Relaxed structures from a DFT study of interstitial Na at the coherent twin boundary on (111) in SiC (F-43m)

They can include metastable forms and reference structures, such as a clean host or a free molecule. Learned potentials proposed many of the starting structures, and made any amorphous part.

A guest at one site (C168NaSi168, charge +1), relaxed in r2SCAN:
337
Lattice="9.2414 -5.3355 0 0 10.671 0 0 0 35.2273" pbc="T T T"
Si 9.239 -5.334 0.005
Si 4.619 -2.666 0.006
Si 7.7 -2.667 0.006
Si 3.079 0.002 0.006
Si 6.16 0.001 0.005
Si 9.24 0.001 0.006
Si 1.539 2.669 0.006
Si 4.619 2.669 0.006
Si 7.699 2.669 0.006
Si 3.079 5.337 0.005
Si 6.159 5.337 0.006
Si 1.538 8.005 0.006
C 9.24 -5.334 1.886
C 4.619 -2.666 1.886
C 7.7 -2.667 1.886
C 3.079 0.001 1.886
C 6.159 0.001 1.886
C 9.24 0.001 1.886
C 1.539 2.669 1.886
C 4.619 2.669 1.886
C 7.699 2.669 1.886
C 3.079 5.337 1.886
C 6.159 5.337 1.886
C 1.539 8.005 1.886
Si 6.159 -3.556 2.516
Si 9.24 -3.556 2.516
Si 1.539 -0.888 2.516
Si 4.619 -0.888 2.516
Si 7.7 -0.888 2.516
Si 3.079 1.78 2.516
Si 6.159 1.78 2.516
Si 9.24 1.78 2.516
Si 1.539 4.447 2.516
Si 4.619 4.447 2.516
Si 7.7 4.447 2.516
Si 3.079 7.115 2.516
C 6.159 -3.556 4.399
C 9.24 -3.556 4.398
C 1.539 -0.888 4.398
C 4.619 -0.888 4.398
C 7.7 -0.888 4.398
C 3.079 1.78 4.399
C 6.159 1.78 4.398
C 9.24 1.78 4.399
C 1.539 4.447 4.398
C 4.619 4.447 4.398
C 7.7 4.447 4.398
C 3.079 7.115 4.398
Si 7.7 -4.445 5.027
Si 3.079 -1.777 5.026
Si 6.159 -1.777 5.027
Si 9.24 -1.777 5.026
Si 1.539 0.89 5.027
Si 4.619 0.89 5.027
Si 7.7 0.89 5.027
Si 3.079 3.558 5.027
Si 6.159 3.558 5.026
Si 9.24 3.558 5.027
Si 1.539 6.226 5.027
Si 4.619 6.226 5.027
C 7.699 -4.445 6.91
C 3.079 -1.777 6.91
C 6.159 -1.777 6.91
C 9.24 -1.777 6.91
C 1.539 0.89 6.91
C 4.619 0.89 6.91
C 7.699 0.89 6.91
C 3.079 3.558 6.91
C 6.159 3.558 6.91
C 9.24 3.558 6.91
C 1.539 6.226 6.91
C 4.619 6.226 6.91
Si 9.24 -5.334 7.541
Si 4.619 -2.667 7.541
Si 7.699 -2.667 7.541
Si 3.079 0.001 7.541
Si 6.159 0.001 7.541
Si 9.24 0.001 7.541
Si 1.539 2.669 7.541
Si 4.619 2.669 7.541
Si 7.699 2.669 7.541
Si 3.079 5.337 7.541
Si 6.159 5.337 7.541
Si 1.539 8.004 7.541
C 9.24 -5.335 9.432
C 4.619 -2.667 9.432
C 7.699 -2.667 9.432
C 3.079 0.001 9.432
C 6.159 0.001 9.432
C 9.24 0.001 9.432
C 1.538 2.669 9.432
C 4.619 2.669 9.432
C 7.699 2.669 9.432
C 3.079 5.337 9.432
C 6.159 5.336 9.432
C 1.538 8.004 9.432
Si 7.699 -4.445 10.055
Si 3.079 -1.777 10.056
Si 6.159 -1.777 10.055
Si 9.24 -1.777 10.056
Si 1.538 0.89 10.055
Si 4.619 0.89 10.055
Si 7.699 0.89 10.055
Si 3.079 3.558 10.055
Si 6.159 3.558 10.056
Si 9.239 3.558 10.055
Si 1.538 6.226 10.055
Si 4.619 6.226 10.056
C 7.699 -4.445 11.943
C 3.078 -1.777 11.943
C 6.159 -1.777 11.943
C 9.239 -1.777 11.943
C 1.538 0.89 11.943
C 4.619 0.89 11.943
C 7.699 0.89 11.943
C 3.078 3.558 11.943
C 6.159 3.558 11.943
C 9.239 3.558 11.943
C 1.538 6.226 11.943
C 4.619 6.226 11.943
Si 6.159 -3.556 12.566
Si 9.239 -3.556 12.566
Si 1.538 -0.888 12.566
Si 4.619 -0.888 12.566
Si 7.699 -0.888 12.566
Si 3.078 1.78 12.566
Si 6.159 1.78 12.566
Si 9.239 1.78 12.566
Si 1.538 4.447 12.566
Si 4.619 4.447 12.566
Si 7.699 4.447 12.566
Si 3.078 7.115 12.566
C 6.159 -3.556 14.456
C 9.239 -3.556 14.456
C 1.538 -0.888 14.456
C 4.619 -0.888 14.456
C 7.699 -0.888 14.456
C 3.078 1.78 14.455
C 6.159 1.78 14.456
C 9.239 1.78 14.456
C 1.538 4.447 14.456
C 4.618 4.447 14.456
C 7.699 4.447 14.456
C 3.078 7.115 14.456
Si 9.239 -5.334 15.078
Si 4.619 -2.666 15.077
Si 7.699 -2.667 15.077
Si 3.078 0.002 15.076
Si 6.159 0.001 15.078
Si 9.239 0.001 15.077
Si 1.538 2.669 15.076
Si 4.618 2.669 15.076
Si 7.699 2.669 15.077
Si 3.078 5.337 15.078
Si 6.159 5.337 15.077
Si 1.538 8.005 15.077
C 9.239 -5.334 16.97
C 4.618 -2.666 16.969
C 7.699 -2.667 16.969
C 3.078 0.002 16.968
C 6.159 0.001 16.97
C 9.239 0.001 16.969
C 1.539 2.669 16.968
C 4.618 2.669 16.968
C 7.698 2.669 16.969
C 3.078 5.337 16.97
C 6.158 5.337 16.969
C 1.538 8.005 16.969
Si 7.698 -4.445 17.589
Si 3.078 -1.775 17.587
Si 6.159 -1.777 17.589
Si 9.24 -1.778 17.587
Si 1.538 0.891 17.588
Si 4.618 0.891 17.588
Si 7.699 0.89 17.589
Si 3.078 3.558 17.588
Si 6.157 3.557 17.587
Si 9.239 3.558 17.589
Si 1.538 6.227 17.589
Si 4.618 6.227 17.589
C 3.078 -1.773 19.479
C 6.16 -1.777 19.483
C 1.538 0.891 19.483
C 4.618 0.891 19.483
C 7.7 0.89 19.483
C 0.001 3.556 19.479
C 3.078 3.558 19.483
C 6.155 3.556 19.479
C 9.237 3.558 19.483
C 1.538 6.228 19.483
C 4.618 6.228 19.483
C 7.697 6.225 19.483
Si 6.158 -3.556 20.104
Si 9.239 -3.557 20.099
Si 1.537 -0.887 20.099
Si 4.619 -0.887 20.099
Si 7.704 -0.891 20.096
Si 3.078 1.78 20.103
Si 6.158 1.779 20.099
Si 9.239 1.78 20.104
Si 1.538 4.448 20.099
Si 4.617 4.448 20.099
Si 7.692 4.444 20.096
Si 3.078 7.122 20.096
C 6.158 -3.555 22.001
C 9.238 -3.56 21.997
C 1.533 -0.886 21.997
C 4.622 -0.886 21.997
C 7.713 -0.896 21.988
C 3.078 1.78 22
C 6.159 1.776 21.997
C 9.238 1.78 22.001
C 7.684 4.439 21.988
C 1.541 4.451 21.997
C 4.614 4.451 21.997
C 3.078 7.133 21.988
Si 4.621 -2.661 22.62
Si 7.701 -2.671 22.62
Si 3.078 0 22.615
Si 6.179 -0.01 22.588
Si 1.536 2.67 22.615
Si 4.619 2.67 22.615
Si 7.696 2.664 22.62
Si 0.003 5.338 22.62
Si 6.152 5.338 22.62
Si 9.218 5.325 22.588
Si 3.077 5.361 22.588
Si 1.534 8.01 22.62
C 4.625 -2.652 24.517
C 7.707 -2.679 24.517
C 3.078 -0.002 24.516
C 6.236 -0.043 24.478
C 1.535 2.671 24.516
C 4.621 2.671 24.516
C 7.69 2.656 24.517
C 0.013 5.336 24.517
C 6.142 5.336 24.517
C 9.161 5.292 24.478
C 3.077 5.427 24.478
C 1.53 8.019 24.517
Si 1.393 0.808 25.073
Si 4.762 0.808 25.073
Si 3.078 3.725 25.073
Si 6.177 -1.801 25.155
Si 9.237 -1.776 25.154
Si 7.728 0.886 25.155
Si 9.22 3.535 25.155
Si 6.16 3.56 25.154
Si 7.668 6.222 25.155
Si 1.526 6.255 25.155
Si 4.629 6.255 25.155
Si 3.078 8.892 25.154
Na 3.078 1.78 26.08
C 6.162 -1.782 27.048
C 7.705 0.89 27.048
C 9.234 3.554 27.048
C 1.535 6.233 27.048
C 4.62 6.233 27.048
C 7.692 6.225 27.048
C 9.22 -1.766 27.051
C 1.482 0.859 27.063
C 4.673 0.859 27.063
C 3.078 3.622 27.063
C 6.177 3.57 27.051
C 3.078 8.872 27.051
Si 4.625 -2.669 27.686
Si 7.692 -2.671 27.686
Si 3.078 -0.065 27.731
Si 6.187 -0.015 27.701
Si 9.24 0.009 27.686
Si 1.48 2.703 27.731
Si 4.676 2.703 27.731
Si 7.705 2.665 27.686
Si 6.157 5.345 27.686
Si 9.209 5.32 27.701
Si 3.078 5.371 27.701
Si 1.53 8.002 27.686
C 4.62 -2.665 29.568
C 7.699 -2.668 29.568
C 3.078 -0.005 29.588
C 6.167 -0.003 29.578
C 1.533 2.672 29.588
C 4.624 2.672 29.588
C 7.699 2.667 29.568
C -0.001 5.338 29.568
C 3.078 5.347 29.578
C 6.157 5.338 29.568
C 9.231 5.332 29.578
C 1.536 8.006 29.568
Si 6.159 -3.555 30.206
Si 9.23 -3.56 30.214
Si 4.627 -0.893 30.214
Si 7.705 -0.891 30.21
Si 3.078 1.78 30.21
Si 6.167 1.775 30.214
Si 9.239 1.78 30.206
Si 7.693 4.444 30.21
Si 1.538 4.458 30.214
Si 4.618 4.458 30.214
Si 3.078 7.122 30.21
Si 1.529 9.778 30.214
C 6.159 -3.556 32.086
C 9.238 -3.557 32.09
C 4.621 -0.889 32.09
C 7.702 -0.89 32.088
C 3.078 1.78 32.086
C 6.16 1.779 32.09
C 9.239 1.78 32.086
C 1.538 4.45 32.09
C 4.618 4.45 32.09
C 7.696 4.446 32.088
C 3.078 7.119 32.088
C 1.536 9.782 32.09
Si 3.078 -1.776 32.723
Si 6.161 -1.778 32.722
Si 9.24 -1.778 32.723
Si 1.537 0.89 32.722
Si 4.62 0.89 32.722
Si 7.701 0.889 32.722
Si 3.078 3.559 32.722
Si 6.158 3.558 32.723
Si 9.237 3.557 32.722
Si 1.538 6.229 32.722
Si 4.618 6.229 32.722
Si 7.697 6.225 32.722
C 7.699 -4.445 34.601
C 3.079 -1.776 34.601
C 6.16 -1.778 34.601
C 9.24 -1.778 34.601
C 1.539 0.891 34.6
C 4.619 0.891 34.6
C 7.7 0.89 34.601
C 3.079 3.558 34.6
C 6.158 3.558 34.601
C 9.239 3.558 34.601
C 1.538 6.227 34.601
C 4.619 6.227 34.601

A guest at one site (C168NaSi168, charge +1), relaxed in r2SCAN:
337
Lattice="9.2414 -5.3355 0 0 10.671 0 0 0 35.2273" pbc="T T T"
Na 3.081 1.779 0.63
C 7.695 -2.664 1.878
C 0.002 0.001 1.88
C 3.081 -0.031 1.903
C 6.159 0.001 1.88
C 9.235 0.004 1.878
C 1.513 2.683 1.903
C 4.648 2.683 1.903
C 7.708 2.671 1.878
C 3.081 5.334 1.88
C 6.167 5.34 1.878
C 1.54 7.996 1.878
C 4.621 7.996 1.878
Si 6.161 -3.557 2.518
Si 9.227 -3.558 2.525
Si 4.629 -0.901 2.525
Si 7.698 -0.887 2.517
Si 6.175 1.778 2.525
Si 7.704 4.448 2.517
Si 1.534 4.459 2.524
Si 4.627 4.459 2.525
Si 0 7.114 2.518
Si 3.081 7.111 2.517
Si 1.532 9.77 2.525
Si 3.081 1.779 2.74
C 6.161 -3.557 4.401
C 9.239 -3.559 4.409
C 4.624 -0.89 4.409
C 7.703 -0.89 4.401
C 6.163 1.776 4.409
C 1.542 4.45 4.409
C 4.619 4.45 4.409
C 7.699 4.445 4.401
C 0 7.114 4.401
C 3.08 7.116 4.401
C 1.537 9.781 4.409
C 3.08 1.779 4.525
Si 3.081 -1.779 5.041
Si 6.166 -1.78 5.041
Si 7.705 0.887 5.041
Si -0.001 3.558 5.041
Si 6.162 3.558 5.041
Si 9.237 3.555 5.041
Si 1.541 6.23 5.041
Si 4.62 6.23 5.041
Si 7.697 6.222 5.041
Si 1.514 0.874 5.076
Si 4.647 0.874 5.076
Si 3.081 3.587 5.076
C 3.08 -1.778 6.921
C 6.163 -1.779 6.92
C 1.533 0.885 6.941
C 4.628 0.885 6.941
C 7.703 0.888 6.92
C 0 3.557 6.921
C 3.08 3.566 6.941
C 6.161 3.557 6.921
C 9.239 3.556 6.92
C 1.541 6.228 6.92
C 4.62 6.228 6.92
C 7.699 6.223 6.92
Si 4.622 -2.666 7.559
Si 7.702 -2.669 7.559
Si 3.08 -0.003 7.567
Si 6.168 -0.004 7.568
Si 1.537 2.67 7.567
Si 4.624 2.67 7.567
Si 7.701 2.666 7.559
Si 0.002 5.336 7.559
Si 3.08 5.344 7.568
Si 6.159 5.336 7.559
Si 9.234 5.332 7.568
Si 1.539 8.005 7.559
C 4.621 -2.667 9.445
C 7.702 -2.668 9.445
C 3.08 0 9.449
C 1.54 2.668 9.449
C 4.621 2.668 9.449
C 7.701 2.667 9.445
C 0.001 5.336 9.445
C 6.16 5.336 9.445
C 1.54 8.004 9.445
C 6.164 -0.001 9.45
C 3.08 5.339 9.45
C 9.238 5.334 9.45
Si 7.699 -4.446 10.078
Si 3.08 -1.779 10.077
Si 6.162 -1.78 10.078
Si 1.539 0.889 10.078
Si 4.622 0.889 10.078
Si 7.703 0.889 10.078
Si -0.001 3.558 10.077
Si 3.08 3.559 10.078
Si 6.161 3.558 10.077
Si 9.24 3.556 10.078
Si 1.54 6.227 10.078
Si 4.621 6.227 10.078
C 7.7 -4.446 11.957
C 3.08 -1.779 11.957
C 6.161 -1.779 11.957
C 1.54 0.889 11.957
C 4.621 0.889 11.957
C 7.702 0.89 11.957
C -0.001 3.557 11.957
C 3.08 3.558 11.957
C 6.161 3.557 11.957
C 1.54 6.225 11.957
C 4.621 6.225 11.957
C 0 8.892 11.957
Si 6.161 -3.557 12.588
Si 1.54 -0.889 12.587
Si 4.621 -0.889 12.587
Si 7.701 -0.889 12.587
Si -0.001 1.779 12.587
Si 3.08 1.779 12.587
Si 6.161 1.779 12.587
Si 1.54 4.447 12.587
Si 4.621 4.447 12.587
Si 7.701 4.447 12.587
Si 0 7.114 12.588
Si 3.08 7.114 12.587
C 6.161 -3.557 14.47
C 1.54 -0.889 14.469
C 4.62 -0.889 14.469
C 7.701 -0.889 14.469
C 0 1.779 14.469
C 3.08 1.779 14.469
C 6.161 1.779 14.469
C 1.54 4.447 14.469
C 4.62 4.447 14.469
C 7.701 4.446 14.469
C 0 7.114 14.47
C 3.08 7.114 14.469
Si 4.62 -2.668 15.097
Si 7.701 -2.668 15.097
Si 0 0 15.097
Si 3.08 0 15.097
Si 6.161 0 15.097
Si 1.54 2.668 15.097
Si 4.62 2.668 15.097
Si 7.701 2.668 15.097
Si 0 5.336 15.097
Si 3.08 5.336 15.097
Si 6.161 5.336 15.097
Si 1.54 8.003 15.097
C 4.62 -2.668 16.981
C 7.701 -2.668 16.981
C 0 0 16.981
C 3.08 0 16.981
C 6.16 0 16.981
C 1.54 2.668 16.981
C 4.62 2.668 16.981
C 7.701 2.668 16.981
C 0 5.336 16.981
C 3.08 5.336 16.981
C 6.16 5.336 16.981
C 1.54 8.003 16.981
Si 7.701 -4.446 17.607
Si 3.08 -1.778 17.607
Si 6.16 -1.778 17.607
Si 1.54 0.889 17.607
Si 4.62 0.889 17.607
Si 7.701 0.889 17.607
Si 0 3.557 17.607
Si 3.08 3.557 17.607
Si 6.16 3.557 17.607
Si 1.54 6.225 17.607
Si 4.62 6.225 17.607
Si -0.001 8.893 17.607
C 7.701 -4.446 19.492
C 3.08 -1.778 19.492
C 6.16 -1.778 19.492
C 1.54 0.889 19.492
C 4.62 0.889 19.492
C 7.701 0.889 19.492
C 0 3.557 19.492
C 3.08 3.557 19.492
C 6.16 3.557 19.492
C 1.54 6.225 19.492
C 4.62 6.225 19.492
C -0.001 8.893 19.492
Si 6.16 -3.557 20.117
Si 1.54 -0.889 20.117
Si 4.62 -0.889 20.117
Si 7.701 -0.889 20.117
Si -0.001 1.779 20.117
Si 3.08 1.779 20.117
Si 6.16 1.779 20.117
Si 1.54 4.446 20.117
Si 4.62 4.446 20.117
Si 7.701 4.446 20.117
Si -0.001 7.114 20.117
Si 3.08 7.114 20.117
C 6.161 -3.557 22.004
C 1.54 -0.889 22.004
C 4.62 -0.889 22.004
C 7.701 -0.889 22.004
C 0 1.779 22.004
C 3.08 1.779 22.004
C 6.161 1.779 22.004
C 1.54 4.446 22.004
C 4.62 4.446 22.004
C 7.701 4.446 22.004
C 0 7.114 22.004
C 3.08 7.114 22.004
Si 4.62 -2.668 22.626
Si 7.701 -2.668 22.626
Si 0 0 22.626
Si 3.08 0 22.626
Si 6.161 0 22.626
Si 1.54 2.668 22.626
Si 4.62 2.668 22.626
Si 7.701 2.668 22.626
Si 0 5.336 22.626
Si 3.08 5.336 22.626
Si 6.161 5.336 22.626
Si 1.54 8.003 22.626
C 4.62 -2.668 24.515
C 7.701 -2.668 24.515
C 0 0 24.515
C 3.08 0 24.515
C 6.161 0 24.515
C 1.54 2.668 24.515
C 4.621 2.668 24.515
C 7.701 2.668 24.515
C 0 5.336 24.515
C 3.08 5.336 24.515
C 6.161 5.336 24.515
C 1.54 8.003 24.515
Si 7.701 -4.446 25.14
Si 3.08 -1.779 25.141
Si 6.16 -1.778 25.14
Si 1.54 0.889 25.14
Si 4.62 0.889 25.14
Si 7.701 0.889 25.14
Si 0 3.557 25.141
Si 3.08 3.557 25.14
Si 6.161 3.557 25.141
Si 1.54 6.225 25.14
Si 4.621 6.225 25.14
Si 0 8.893 25.14
C 7.702 -4.446 27.036
C 3.08 -1.779 27.037
C 6.16 -1.778 27.036
C 1.541 0.89 27.035
C 4.62 0.89 27.035
C 7.701 0.89 27.036
C 0 3.557 27.037
C 3.08 3.556 27.035
C 6.161 3.557 27.037
C 1.54 6.224 27.036
C 4.621 6.224 27.036
C 0 8.893 27.036
Si 4.621 -2.669 27.654
Si 7.7 -2.667 27.654
Si 0.002 0.001 27.651
Si 3.08 0 27.653
Si 6.159 0.001 27.651
Si 1.54 2.668 27.653
Si 4.62 2.668 27.653
Si 7.702 2.668 27.654
Si -0.001 5.336 27.654
Si 3.08 5.334 27.651
Si 6.162 5.336 27.654
Si 1.54 8.002 27.654
C 7.699 -2.666 29.546
C 0.004 0.002 29.543
C 3.08 0 29.546
C 6.157 0.002 29.543
C 9.239 0.001 29.546
C 1.54 2.668 29.546
C 4.621 2.668 29.546
C 7.703 2.67 29.546
C 3.08 5.331 29.543
C 6.163 5.336 29.546
C 1.541 8.001 29.546
C 4.62 8.001 29.546
Si 6.161 -3.557 30.168
Si 1.542 -0.891 30.162
Si 4.619 -0.891 30.162
Si 7.694 -0.885 30.16
Si -0.001 1.781 30.162
Si 3.08 1.779 30.166
Si 6.162 1.781 30.162
Si 1.538 4.446 30.162
Si 4.623 4.446 30.162
Si 7.708 4.45 30.16
Si 0 7.114 30.168
Si 3.08 7.106 30.16
C 6.161 -3.557 32.064
C 9.239 -3.55 32.058
C 4.616 -0.895 32.058
C 7.684 -0.88 32.052
C 3.081 1.779 32.063
C 6.164 1.785 32.058
C 1.533 4.445 32.058
C 4.628 4.445 32.058
C 7.718 4.456 32.052
C 0 7.114 32.064
C 3.08 7.095 32.052
C 1.545 9.776 32.058
Si 9.218 -1.765 32.649
Si 6.184 3.57 32.649
Si 3.081 8.866 32.649
Si 7.704 -4.44 32.685
Si 6.154 -1.78 32.685
Si 1.536 0.887 32.673
Si 4.625 0.887 32.673
Si 7.699 0.896 32.685
Si 3.081 3.562 32.673
Si 1.536 6.22 32.685
Si 4.625 6.22 32.685
Si 0.007 8.891 32.685
C 9.144 -1.722 34.543
C 6.259 3.613 34.543
C 3.081 8.78 34.543
C 7.709 -4.43 34.582
C 6.143 -1.78 34.582
C 1.519 0.877 34.562
C 4.642 0.877 34.562
C 7.693 0.906 34.582
C 3.081 3.582 34.562
C 1.53 6.209 34.582
C 4.631 6.209 34.582
C 0.019 8.891 34.582
Si 3.081 -0.207 35.139
Si 1.361 2.771 35.139
Si 4.8 2.771 35.139
Si 7.662 -2.664 35.219
Si 6.167 -0.003 35.216
Si 9.219 0.032 35.219
Si 7.74 2.671 35.219
Si 3.081 5.342 35.216
Si 9.236 5.332 35.216
Si 6.184 5.368 35.219
Si 1.524 7.968 35.219
Si 4.637 7.968 35.219
